Tetragonal CsTlClI from first principles

The formula and the starting structure were drawn at random, so another structure may well be more stable.

Method
PBE: plane-wave DFT (VASP), gave the structure
HSE06@PBE: hybrid DFT (GPAW), at the PBE geometry
SevenNet-l3i5: machine-learned potential, relaxed for itself

The HSE06@PBE k-mesh misses a band edge, which was reached by a step of 0.65 eV along the PBE bands. Spin-orbit coupling is left out of the properties listed below, though the crystal holds I and Tl. The formation energy's elemental references include the I2 molecule.

Structure
data_CsTlClI
_symmetry_space_group_name_H-M 'P4mm'
_symmetry_Int_Tables_number 99
_cell_length_a 4.978
_cell_length_b 4.978
_cell_length_c 7.811
_cell_angle_alpha 90
_cell_angle_beta 90
_cell_angle_gamma 90
loop_
_atom_site_label
_atom_site_fract_x
_atom_site_fract_y
_atom_site_fract_z
Cl1 0 0 0.0522
I1 0.5 0.5 0.489
Cs1 0.5 0.5 0.9906
Tl1 0 0 0.435

Cs has 4 Cl at 3.55 and 2 I at 3.89 to 3.92 Å; Tl has 1 Cl at 2.99 and 4 I at 3.55 Å.

Stability
At 0 K, PBE finds a vibration that is very soft or unstable, though local-orbital PBE in the program CP2K finds no imaginary vibration at the zone centre.

Properties
Property | Method and value
Band gap (eV) | PBE gives 2.76, HSE06@PBE gives 3.42
Formation energy (eV/atom) | PBE gives −1.370, SevenNet-l3i5 gives −1.392
Volume per atom (Å³) | PBE gives 48.40, SevenNet-l3i5 gives 47.73
Bulk modulus (GPa) | SevenNet-l3i5 gives 11
Mean electronic permittivity | PBE gives 3.44
Shear modulus (GPa) | SevenNet-l3i5 gives 3

In PBE the gap is nearly direct; the valence edge is mainly I p and Tl s; the conduction edge is mainly Tl p.

Computing times, on virtual CPUs of a shared server
Method | k-points | One run
PBE (VASP) | 6×6×4 | not given
SCAN (GPAW) | 6×6×4 | 4.2 min on 2 CPUs
HSE06@PBE (GPAW) | 3×3×2 | 41 s on 2 CPUs
SevenNet-l3i5 | n/a | under 1 s on 1 CPU
One run is the wall time to compute the 4-atom cell from scratch, at fixed geometry with those k-points, plus any analysis of its bands, orbitals and charges, which differs between methods.